Relaxed structures from a DFT study of these cases:
- an O vacancy near the interface of amorphous Al2O3 on amorphous InGaZnO4
- an O vacancy with added S near the interface of amorphous Al2O3 on amorphous InGaZnO4

They can include metastable forms and reference structures, such as a clean host or a free molecule. Learned potentials proposed many of the starting structures, and made any amorphous part.

A periodic cell (Al52Ga20In20O157SZn20, charge +1, net moment 1 μB), relaxed in r2SCAN:
270
Lattice="11 0 0 0 11 0 0 0 25.6374" pbc="T T T"
O 7.567 9.48 0.229
O 0.266 9.909 0.246
Ga 8.294 3.746 0.319
In 2.569 3.939 0.51
Zn 6.949 0.251 0.699
Zn 3.544 0.53 0.683
O 5.7 7.183 0.663
In 9.405 9.087 1.045
Ga 5.687 5.296 1.076
O 8.979 5.313 1.106
In 3.578 7.512 1.079
O 1.39 7.719 1.145
O 5.835 3.223 1.183
In 10.956 6.136 1.177
O 3.833 5.381 1.334
O 9.077 2.642 1.606
Zn 10.976 2.88 1.636
O 3.334 9.821 1.625
O 0.407 0.96 1.749
O 3.086 2.185 1.659
Zn 1.457 9.649 1.838
O 0.935 4.444 2.174
O 5.817 0.279 2.374
O 8.774 10.61 2.449
O 9.624 7.546 2.522
Ga 5.774 2.113 2.577
O 6.393 5.547 2.861
Zn 8.447 5.812 2.949
Ga 10.347 0.303 3.082
O 4.31 7.697 3.08
Ga 2.83 2.006 3.449
Zn 8.842 2.872 3.497
O 0.376 9.727 3.483
In 4.253 9.877 3.515
O 1.014 6.687 3.664
O 7.145 2.107 3.822
O 4.58 2.685 3.902
Zn 4.97 4.699 3.949
Ga 10.724 7.974 3.946
Ga 1.3 4.855 3.967
In 7.359 10.919 4.106
O 2.9 0.369 4.24
O 9.407 4.532 4.234
Zn 2.844 7.093 4.176
In 6.047 7.317 4.268
O 1.628 3.001 4.375
O 10.096 1.461 4.492
O 6.013 9.381 4.485
O 3.188 5.185 4.555
O 7.956 6.869 4.949
Zn 1.549 10.161 5.031
O 2.888 8.791 5.064
Ga 5.729 2.446 5.485
O 6.184 4.25 5.51
O 8.755 10.065 5.456
Zn 0.109 2.942 5.647
O 10.676 8.129 5.747
O 6.583 0.909 5.919
O 0.835 4.915 5.898
In 8.352 4.98 5.94
O 5.075 6.811 6.096
In 2.768 4.053 6.353
In 9.761 0.533 6.481
In 8.689 8.217 6.523
O 4.153 2.394 6.599
Zn 0.31 6.554 6.745
O 0.817 10.741 6.738
In 3.821 8.257 6.844
Zn 2.73 0.923 6.975
O 9.728 2.626 7.036
O 1.504 2.529 7.157
O 4.097 10.378 7.17
Zn 5.731 5.357 7.257
O 9.424 6.307 7.367
O 1.725 7.677 7.649
In 6.366 10.79 7.587
O 7.479 4.431 7.749
O 7.056 8.776 7.69
Ga 0.837 9.311 7.934
O 3.997 4.576 8.028
O 8.423 0.415 8.132
In 8.071 2.555 8.52
O 6.063 1.935 8.648
Ga 4.358 2.636 8.552
O 10.141 9.089 8.656
In 0.21 3.024 8.757
O 4.179 8.289 8.917
O 3.279 1.119 9.017
Zn 8.566 5.511 9.015
Ga 3.867 10.212 9.066
O 5.986 6.002 9.284
O 1.986 9.749 9.39
In 6.3 8.057 9.473
O 10.967 1.113 9.551
O 5.666 10.418 9.597
O 9.424 3.8 9.675
Zn 2.321 7.626 9.656
Ga 4.417 5.23 9.804
O 1.556 4.027 9.972
In 9.37 10.918 9.977
Zn 1.685 0.534 10.123
O 8.425 7.073 10.198
Ga 10.047 7.972 10.174
O 4.329 3.433 10.327
O 0.553 6.985 10.432
Zn 6.105 1.163 10.486
O 8.056 1.479 10.571
O 3.464 6.445 10.792
Ga 2.709 3.149 11.215
O 9.851 9.427 11.35
O 5.906 8.648 11.445
In 0.793 5.282 11.603
O 2.145 1.479 11.697
In 9.142 2.787 11.75
O 3.413 9.296 11.938
Zn 7.935 6.437 12.027
Ga 4.346 7.583 11.988
O 5.3 1.069 12.181
O 10.949 3.487 12.34
O 2.461 4.369 12.537
O 8.461 4.678 12.451
Zn 5.072 10.233 12.459
O 6.067 6.92 12.698
O 10.059 0.981 12.822
Ga 0.892 1.279 13.032
S 5.637 4.226 13.2
Ga 9.877 9.142 13.201
O 8.484 7.884 13.306
Ga 2.268 9.091 13.363
O 3.4 7.216 13.548
O 0.564 8.278 13.484
Ga 5.869 2.075 13.57
Zn 3.685 5.215 13.638
O 0.263 5.632 13.667
O 7.729 2.305 13.757
O 1.549 10.762 13.884
Al 7.941 4.159 14.049
Ga 6.788 8.202 13.957
Al 0.082 3.947 14.136
O 6.234 9.971 14.077
O 0.984 2.45 14.403
Al 0.538 6.97 14.707
In 9.283 1.125 14.847
O 9.56 10.004 14.777
O 9.468 3.682 14.926
O 7.542 5.607 15.074
O 3.106 9.201 15.099
O 5.294 1.434 15.259
Al 3.632 7.502 15.433
O 5.719 7.547 15.399
O 4.083 5.706 15.575
Al 1.957 10.459 15.623
Al 6.149 10.884 15.61
O 1.939 6.729 15.696
Al 5.84 5.686 15.825
O 10.219 7.266 15.811
O 3.07 3.41 15.86
Al 1.425 2.498 16.136
O 0.676 4.253 16.099
O 7.748 0.367 16.198
Al 2.423 5.043 16.205
Al 8.648 6.516 16.188
O 2.305 0.99 16.33
Al 9.856 9.009 16.267
Al 4.597 2.714 16.38
O 8.143 8.269 16.386
O 0.555 9.659 16.398
O 10.569 1.85 16.573
O 5.827 4.024 16.623
Al 9.831 3.542 16.75
O 5.523 9.755 16.817
Al 6.49 8.203 16.994
O 8.949 5.11 17.247
O 8.096 2.79 17.317
O 6.684 6.317 17.414
O 3.903 7.691 17.365
Al 7.277 4.309 17.636
Al 7.866 1.126 17.796
O 2.773 10.188 17.772
O 4.348 1.929 17.924
O 2.493 5.221 17.95
Al 4.216 9.324 17.916
O 1.572 2.573 18.096
Al 1.052 9.593 18.095
Al 2.676 1.058 18.172
Al 2.722 6.883 18.431
O 10.138 9.084 18.444
Al 10.882 1.756 18.637
O 10.344 3.498 18.558
O 1.358 7.958 18.619
O 6.481 0.492 18.688
Al 1.144 4.282 18.726
O 9.306 0.776 18.754
O 6.701 8.458 18.758
O 0.858 0.186 18.856
O 0.111 5.738 18.93
Al 9.449 5.034 19.241
Al 7.189 6.746 19.195
O 8.931 6.833 19.333
Al 10.683 7.428 19.281
O 7.451 4.724 19.36
Al 5.136 1.501 19.497
Al 9.473 10.267 19.642
O 4.556 9.338 19.695
Al 6.378 9.947 19.844
O 3.37 0.902 19.906
O 3.457 6.731 20.019
O 1.869 4.229 20.407
O 5.94 6.37 20.4
O 0.438 1.902 20.46
O 5.991 2.79 20.479
O 8.002 10.124 20.528
Al 0.955 0.188 20.734
Al 6.148 4.604 20.826
Al 4.846 7.753 20.804
O 5.581 0.342 20.922
O 2.07 9.768 20.871
O 9.753 4.713 20.967
O 0.093 7.483 21.013
Al 3.758 10.479 20.979
Al 2.942 5.46 21.123
O 10.444 10.322 21.075
Al 1.275 2.972 21.517
O 6.204 8.764 21.51
O 4.373 4.55 21.674
Al 6.603 1.65 21.844
Al 0.042 5.784 21.83
Al 1.658 8.175 21.793
O 3.601 8.252 22.043
O 1.804 6.283 22.192
Al 7.598 9.603 22.17
O 8.266 2.332 22.269
O 7.185 4.838 22.331
Al 8.872 4.182 22.419
O 0.975 0.466 22.548
O 2.675 2.438 22.533
O 0.408 3.961 22.658
O 3.863 10.932 22.786
Al 4.133 3.34 22.942
Al 10.597 10.226 22.881
O 7.004 0.096 23.04
O 9.066 9.068 23.018
O 9.781 5.929 23.116
O 5.603 2.373 23.151
Al 2.451 0.834 23.326
O 0.766 8.857 23.29
O 5.023 6.445 23.612
Al 6.574 5.757 23.726
Al 4.144 7.916 23.661
Al 9.277 7.45 23.786
Al 5.352 10.834 23.762
Al 8.691 1.704 23.89
O 9.989 0.52 24.204
O 9.304 3.531 24.231
O 7.577 7.162 24.21
O 5.355 9.129 24.274
Al 0.09 3.934 24.354
O 4.056 3.467 24.707
O 2.826 8.053 24.786
O 2.136 0.515 24.986
Al 5.707 2.635 25.041
Al 1.041 8.391 25.024
O 6.69 4.607 25.114
O 7.493 1.947 25.2
O 0.997 5.147 25.226
O 10.271 7.654 25.244
Al 6.554 8.221 25.213
O 5.195 0.804 25.258
O 0.586 2.57 25.353
Al 0.43 0.739 25.511

A periodic cell (Al52Ga20In20O157SZn20, charge +1, net moment 1 μB), relaxed in r2SCAN:
270
Lattice="11 0 0 0 11 0 0 0 25.6374" pbc="T T T"
O 7.568 9.485 0.23
O 0.274 9.917 0.245
Ga 8.289 3.756 0.315
In 2.567 3.949 0.501
O 5.677 7.183 0.633
Zn 6.958 0.264 0.693
Zn 3.553 0.534 0.691
Ga 5.686 5.301 1.069
O 8.953 5.334 1.092
In 3.562 7.508 1.099
In 9.406 9.088 1.053
O 5.843 3.241 1.166
In 10.938 6.142 1.18
O 1.38 7.719 1.153
O 3.833 5.379 1.34
O 3.096 2.201 1.649
O 9.094 2.661 1.595
O 3.328 9.82 1.62
O 0.419 0.974 1.747
Zn 10.994 2.901 1.65
Zn 1.452 9.642 1.85
O 0.933 4.484 2.182
O 5.81 0.29 2.357
O 8.774 10.62 2.437
O 9.629 7.549 2.541
Ga 5.756 2.127 2.557
O 6.384 5.566 2.852
Zn 8.437 5.822 2.948
Ga 10.349 0.313 3.067
O 4.282 7.701 3.101
Ga 2.821 2.027 3.441
Zn 8.835 2.888 3.486
O 0.37 9.734 3.499
In 4.255 9.889 3.509
O 1.022 6.716 3.737
O 7.132 2.127 3.793
O 4.569 2.708 3.884
Zn 4.947 4.722 3.937
Ga 1.315 4.873 3.985
Ga 10.706 7.987 3.987
In 7.353 10.935 4.09
O 2.91 0.386 4.223
O 9.374 4.55 4.24
O 1.596 3.008 4.34
Zn 2.845 7.125 4.269
In 6.035 7.331 4.272
O 10.075 1.464 4.473
O 6.004 9.4 4.495
O 3.183 5.198 4.603
O 7.933 6.893 4.974
Zn 1.571 10.191 5.02
O 2.933 8.842 5.13
Ga 5.719 2.46 5.458
O 6.151 4.27 5.502
O 8.707 10.044 5.466
Zn 0.108 2.943 5.634
O 10.645 8.147 5.798
O 6.595 0.934 5.897
O 0.833 4.895 5.925
In 8.275 4.98 5.93
O 5.082 6.831 6.121
In 9.761 0.515 6.436
In 2.781 4.079 6.428
O 4.146 2.367 6.587
In 8.63 8.222 6.575
Zn 0.254 6.525 6.728
O 0.829 10.746 6.74
In 3.872 8.278 6.906
Zn 2.725 0.914 7.015
O 9.731 2.598 7.028
O 1.503 2.509 7.142
Zn 5.674 5.374 7.301
O 4.19 10.384 7.305
O 9.363 6.293 7.373
O 1.741 7.639 7.602
In 6.356 10.786 7.552
O 7.406 4.375 7.756
O 7.027 8.819 7.841
Ga 0.817 9.257 7.864
O 8.414 0.396 8.099
O 4.05 4.509 8.123
In 8.053 2.513 8.472
Ga 4.383 2.61 8.523
O 6.043 1.753 8.62
O 10.128 9.053 8.635
In 0.2 3.009 8.722
Zn 8.477 5.503 8.986
O 4.16 8.286 9.022
O 3.251 1.12 9.075
Ga 3.841 10.207 9.188
O 5.996 6.073 9.263
O 1.94 9.735 9.348
Zn 2.308 7.544 9.543
O 9.397 3.799 9.622
O 10.853 1.186 9.708
In 6.263 8.107 9.662
O 1.673 3.874 9.905
In 9.307 10.854 9.925
Zn 1.566 0.481 10.092
Ga 4.655 5.13 10.079
Ga 10.046 7.916 10.137
O 5.542 10.278 10.071
O 8.396 7.059 10.211
O 4.483 3.277 10.354
O 0.566 6.943 10.381
Zn 6.079 1.217 10.516
O 8.026 1.458 10.586
O 3.349 6.325 10.756
Ga 2.806 2.938 11.12
O 9.835 9.376 11.328
In 1.107 5.263 11.476
In 9.248 2.788 11.595
O 2.139 1.337 11.707
O 5.868 5.231 11.819
Zn 7.844 6.267 11.923
O 3.319 9.257 11.944
Ga 4.068 7.505 11.989
O 5.838 8.102 12.002
O 5.217 1.136 12.202
O 0.03 3.555 12.172
Zn 5.052 10.226 12.227
O 2.654 4.191 12.433
O 8.481 4.575 12.477
O 10.076 1.148 12.896
Ga 0.923 1.336 13.081
Ga 9.794 8.977 13.129
S 5.669 4.394 13.216
O 8.326 7.768 13.204
Ga 2.158 9.245 13.36
Ga 5.931 2.061 13.542
O 0.554 8.266 13.453
O 0.569 5.593 13.617
O 3.402 7.031 13.589
Zn 3.553 5.036 13.803
Ga 6.673 8.355 13.757
O 7.705 2.35 13.948
Al 0.081 3.956 13.902
O 6.234 10.127 13.981
O 1.487 10.833 14.004
Al 8.055 4.139 14.109
O 1.075 2.608 14.382
O 9.51 9.941 14.643
Al 0.623 6.945 14.667
In 9.297 1.083 14.868
O 9.616 3.809 14.907
O 3.059 9.172 15.039
O 7.57 5.586 15.065
O 5.295 1.506 15.241
O 5.762 7.578 15.239
Al 3.628 7.492 15.413
O 4.118 5.725 15.643
Al 6.15 10.939 15.567
O 10.215 7.233 15.66
Al 1.994 10.451 15.736
O 3.096 3.468 15.833
Al 5.879 5.736 15.815
O 1.948 6.739 15.762
Al 1.427 2.535 16.145
Al 9.862 8.98 16.113
O 7.768 0.32 16.192
Al 8.662 6.51 16.167
O 2.335 1.042 16.323
Al 2.444 5.075 16.303
Al 4.602 2.74 16.397
O 0.737 4.269 16.426
O 8.207 8.271 16.399
O 0.5 9.673 16.408
O 10.595 1.862 16.497
O 5.866 4.035 16.557
Al 9.917 3.575 16.745
O 5.513 9.774 16.736
Al 6.526 8.253 16.934
O 8.951 5.106 17.229
O 8.13 2.758 17.251
O 3.948 7.715 17.339
O 6.686 6.389 17.352
Al 7.314 4.26 17.596
O 2.748 10.164 17.657
Al 7.893 1.108 17.783
O 4.353 1.956 17.93
Al 4.232 9.351 17.889
O 2.591 5.242 18.029
O 1.577 2.554 18.134
Al 0.997 9.574 18.123
Al 2.667 1.065 18.182
Al 2.78 6.921 18.447
O 10.314 3.473 18.578
Al 1.128 4.31 18.631
O 1.388 7.949 18.612
O 10.189 9.074 18.557
O 6.486 0.495 18.66
O 9.335 0.763 18.741
Al 10.901 1.764 18.7
O 6.714 8.502 18.709
O 0.896 0.19 18.863
O 0.086 5.747 18.876
Al 7.185 6.777 19.148
Al 9.442 5.034 19.242
O 7.436 4.718 19.305
O 8.92 6.83 19.333
Al 10.689 7.423 19.297
Al 5.147 1.496 19.495
O 4.556 9.347 19.665
Al 9.48 10.27 19.675
Al 6.383 9.953 19.836
O 3.39 0.865 19.88
O 3.469 6.773 20.049
O 1.821 4.267 20.379
O 5.948 6.381 20.356
O 0.438 1.891 20.491
O 6.006 2.788 20.464
O 7.999 10.152 20.532
Al 0.962 0.182 20.76
Al 6.148 4.61 20.794
Al 4.86 7.753 20.821
O 5.593 0.342 20.909
O 2.062 9.759 20.858
O 9.757 4.717 20.965
O 0.111 7.46 21.02
Al 3.76 10.451 20.989
Al 2.934 5.461 21.097
O 10.44 10.345 21.106
Al 1.276 3.004 21.499
O 6.22 8.768 21.483
O 4.37 4.546 21.627
Al 6.61 1.654 21.841
Al 0.062 5.774 21.845
Al 1.665 8.173 21.801
O 3.619 8.319 22.045
O 1.834 6.292 22.203
Al 7.6 9.615 22.172
O 8.27 2.34 22.266
O 7.182 4.853 22.302
Al 8.866 4.197 22.415
O 2.677 2.453 22.505
O 0.996 0.45 22.566
O 0.425 3.984 22.661
O 3.872 10.958 22.779
Al 4.135 3.356 22.92
Al 10.603 10.232 22.905
O 6.998 0.103 23.036
O 9.065 9.075 23.022
O 5.606 2.391 23.135
O 9.78 5.935 23.114
Al 2.464 0.86 23.331
O 0.765 8.85 23.294
O 5.021 6.461 23.535
Al 6.568 5.769 23.702
Al 4.141 7.928 23.663
Al 9.273 7.455 23.787
Al 5.352 10.846 23.766
Al 8.704 1.723 23.89
O 9.996 0.533 24.208
O 9.308 3.543 24.221
O 7.568 7.17 24.2
O 5.358 9.138 24.267
Al 0.091 3.947 24.356
O 4.051 3.485 24.684
O 2.826 8.046 24.791
O 2.149 0.537 24.988
Al 5.709 2.656 25.024
Al 1.041 8.39 25.031
O 6.679 4.614 25.084
O 7.497 1.961 25.19
O 0.991 5.165 25.225
O 10.264 7.662 25.247
Al 6.554 8.231 25.212
O 5.197 0.824 25.25
O 0.593 2.585 25.354
Al 0.443 0.751 25.516

A periodic cell (Al52Ga20In20O157SZn20, charge +4), relaxed in HSE06:
270
Lattice="11 0 0 0 11 0 0 0 25.6374" pbc="T T T"
O 7.531 9.474 0.227
O 0.232 9.912 0.228
Ga 8.294 3.754 0.286
In 2.576 3.921 0.523
O 5.655 7.202 0.649
Zn 6.915 0.249 0.698
Zn 3.529 0.539 0.682
Ga 5.666 5.308 1.037
In 9.37 9.083 0.99
In 3.545 7.492 1.077
O 1.375 7.718 1.149
O 5.8 3.234 1.177
O 9.001 5.285 1.152
In 10.956 6.129 1.151
O 3.818 5.369 1.366
O 9.076 2.64 1.568
Zn 10.972 2.894 1.617
O 0.399 0.961 1.737
O 3.251 9.921 1.741
O 3.103 2.176 1.762
Zn 1.393 9.654 1.817
O 0.94 4.443 2.221
O 5.742 0.3 2.379
O 8.715 10.609 2.41
O 9.633 7.565 2.478
Ga 5.593 2.122 2.551
O 6.351 5.583 2.828
Zn 8.412 5.881 2.912
Ga 10.281 0.315 3.013
O 4.242 7.738 3.066
Zn 8.678 2.882 3.387
Ga 2.755 2.026 3.542
O 0.329 9.751 3.489
In 4.193 9.912 3.567
O 0.992 6.687 3.74
O 7.004 2.133 3.802
Zn 4.887 4.731 3.874
Ga 10.696 7.982 3.913
O 4.505 2.712 3.973
Ga 1.353 4.864 3.996
In 6.029 7.375 4.143
In 7.302 10.958 4.057
Zn 2.817 7.124 4.193
O 9.979 1.458 4.42
O 9.369 4.389 4.353
O 2.897 0.464 4.545
O 1.565 3.005 4.504
O 5.976 9.425 4.455
O 3.159 5.208 4.632
O 7.953 6.867 4.792
Zn 1.455 10.103 5.048
O 2.879 8.822 5.117
Ga 5.785 2.499 5.444
Zn 10.739 3.186 5.372
O 6.16 4.323 5.429
O 8.663 10.065 5.406
O 10.597 8.133 5.721
In 8.2 5.038 5.903
O 6.614 0.967 5.961
O 0.778 4.888 5.982
O 5.212 6.96 6.031
In 9.742 0.514 6.354
In 8.596 8.204 6.392
In 2.695 4.084 6.478
Zn 2.932 0.924 6.604
O 4.307 2.545 6.749
Zn 0.208 6.557 6.712
O 0.728 10.734 6.742
In 3.81 8.191 6.853
O 9.844 2.554 7.035
Zn 5.598 5.349 7.09
O 9.266 6.305 7.314
O 4.171 10.386 7.252
O 1.873 2.451 7.519
O 1.659 7.684 7.625
In 6.401 10.739 7.562
O 7.357 4.333 7.711
O 7.094 8.773 7.693
O 3.769 5.282 7.826
Ga 0.824 9.322 7.92
O 8.479 0.412 8.072
In 8.032 2.487 8.461
Ga 4.375 2.294 8.614
In 0.203 2.932 8.643
O 10.164 9.085 8.724
O 6.108 1.686 8.78
O 4.155 8.225 8.92
Zn 8.422 5.461 8.965
Ga 3.9 10.113 9.132
O 3.466 0.908 9.405
O 6.03 6.002 9.42
In 6.283 8.032 9.44
O 1.952 9.709 9.402
O 9.339 3.693 9.634
Ga 4.322 5.365 9.594
Zn 2.22 7.573 9.581
O 5.774 10.104 9.757
O 10.896 1.241 9.92
In 9.401 10.796 9.861
O 4.085 3.539 9.97
Zn 1.674 0.479 10.173
O 8.433 7.057 10.164
Ga 10.053 7.949 10.209
O 1.146 3.857 10.252
O 0.52 6.937 10.494
Zn 6.269 0.839 10.582
O 8.153 1.272 10.667
O 3.373 6.448 10.764
Ga 2.662 3.117 11.094
O 9.844 9.397 11.387
In 9.613 2.499 11.472
O 2.187 1.479 11.745
In 0.776 5.319 11.731
Zn 7.71 6.697 11.909
Ga 4.175 7.559 11.993
O 3.47 9.329 12.008
O 5.994 7.793 12.088
O 5.324 1.221 12.192
O 7.442 4.726 12.315
O 2.536 4.32 12.434
S 5.907 4.307 12.441
O 10.009 4.162 12.697
Zn 4.71 10.549 12.766
O 10.292 1.126 12.927
Ga 1.121 1.246 13.201
Ga 9.871 9.101 13.225
O 8.393 7.921 13.274
Ga 6.133 2.131 13.522
O 0.569 8.28 13.539
Ga 2.282 9.043 13.453
O 5.399 5.196 13.618
O 3.288 7.228 13.563
O 7.903 2.457 13.714
Zn 3.375 5.233 13.791
O 0.676 5.642 13.81
Ga 6.704 8.421 13.817
Al 8.466 4.197 13.851
O 6.205 10.176 14.022
O 1.734 10.756 13.993
O 1.093 2.626 14.351
Al 0.154 4.089 14.42
Al 0.639 7.041 14.842
O 9.6 10.039 14.758
In 9.389 1.167 14.894
O 7.733 5.562 14.864
O 9.584 3.689 15.111
O 3.239 9.21 15.106
O 5.382 1.562 15.155
O 5.776 7.568 15.206
Al 5.934 5.66 15.498
Al 3.703 7.53 15.515
O 4.114 5.763 15.608
Al 6.197 10.99 15.621
O 3.146 3.485 15.832
O 10.211 7.263 15.787
Al 2.12 10.439 15.772
O 2.009 6.832 15.869
O 7.797 0.472 16.17
Al 1.494 2.569 16.162
O 0.803 4.327 16.169
Al 8.608 6.526 16.177
O 2.374 1.064 16.306
Al 4.666 2.774 16.347
Al 2.514 5.104 16.318
O 8.176 8.326 16.342
Al 9.888 9.019 16.271
O 5.928 4.052 16.407
O 0.618 9.643 16.375
O 10.643 1.885 16.571
O 5.565 9.781 16.731
Al 9.774 3.5 16.89
Al 6.516 8.206 16.914
O 8.972 5.119 17.245
O 6.795 6.339 17.197
O 8.092 2.818 17.401
O 4.024 7.721 17.39
Al 7.272 4.381 17.559
O 2.827 10.197 17.648
Al 7.902 1.142 17.825
O 4.434 1.976 17.877
Al 4.304 9.37 17.913
O 2.575 5.249 18.041
O 1.628 2.619 18.097
Al 1.077 9.602 18.093
Al 2.733 1.111 18.159
O 10.186 9.106 18.407
Al 2.792 6.935 18.456
O 10.38 3.5 18.601
O 1.413 7.988 18.628
O 6.505 0.476 18.655
O 9.37 0.776 18.727
Al 10.953 1.765 18.672
Al 1.169 4.323 18.75
O 6.669 8.449 18.688
O 0.947 0.208 18.832
O 0.117 5.764 18.877
Al 9.453 5.086 19.222
Al 7.201 6.768 19.168
O 7.404 4.809 19.287
O 8.945 6.879 19.293
Al 10.717 7.445 19.265
Al 5.196 1.526 19.477
Al 9.505 10.268 19.626
O 4.573 9.379 19.684
O 3.447 0.92 19.841
Al 6.398 9.943 19.841
O 3.474 6.774 20.055
O 1.85 4.272 20.436
O 5.954 6.412 20.388
O 0.495 1.901 20.454
O 6.024 2.826 20.461
O 8.032 10.111 20.49
Al 0.985 0.19 20.741
Al 6.146 4.643 20.819
Al 4.859 7.78 20.824
O 5.628 0.379 20.903
O 9.747 4.759 20.941
O 2.115 9.803 20.862
O 0.126 7.495 20.989
Al 3.797 10.525 20.966
Al 2.948 5.491 21.143
O 10.475 10.325 21.051
Al 1.275 2.995 21.53
O 6.219 8.809 21.479
O 4.377 4.57 21.677
Al 6.617 1.696 21.84
Al 0.051 5.808 21.821
Al 1.681 8.194 21.788
O 3.61 8.278 22.055
O 1.807 6.305 22.211
Al 7.616 9.64 22.152
O 8.277 2.369 22.267
O 7.193 4.864 22.319
Al 8.892 4.219 22.411
O 0.982 0.473 22.546
O 2.668 2.461 22.54
O 0.369 3.967 22.651
O 3.882 10.979 22.761
Al 4.132 3.357 22.943
Al 10.607 10.238 22.87
O 7.026 0.128 23.029
O 9.074 9.088 23.001
O 5.6 2.39 23.148
O 9.778 5.947 23.095
Al 2.457 0.846 23.323
O 0.773 8.87 23.279
O 5.038 6.484 23.619
Al 6.581 5.775 23.714
Al 4.138 7.943 23.672
Al 5.367 10.868 23.741
Al 9.274 7.466 23.763
Al 8.68 1.716 23.879
O 9.99 0.542 24.188
O 9.309 3.551 24.242
O 7.581 7.177 24.209
O 5.35 9.162 24.252
Al 0.095 3.928 24.352
O 4.048 3.469 24.713
O 2.826 8.083 24.812
O 2.133 0.518 24.98
Al 5.702 2.636 25.035
Al 1.029 8.4 25.011
O 6.692 4.636 25.121
O 7.481 1.969 25.188
O 10.271 7.651 25.225
Al 6.525 8.224 25.187
O 5.186 0.813 25.255
O 1.005 5.121 25.25
O 0.606 2.574 25.357
Al 0.422 0.744 25.486
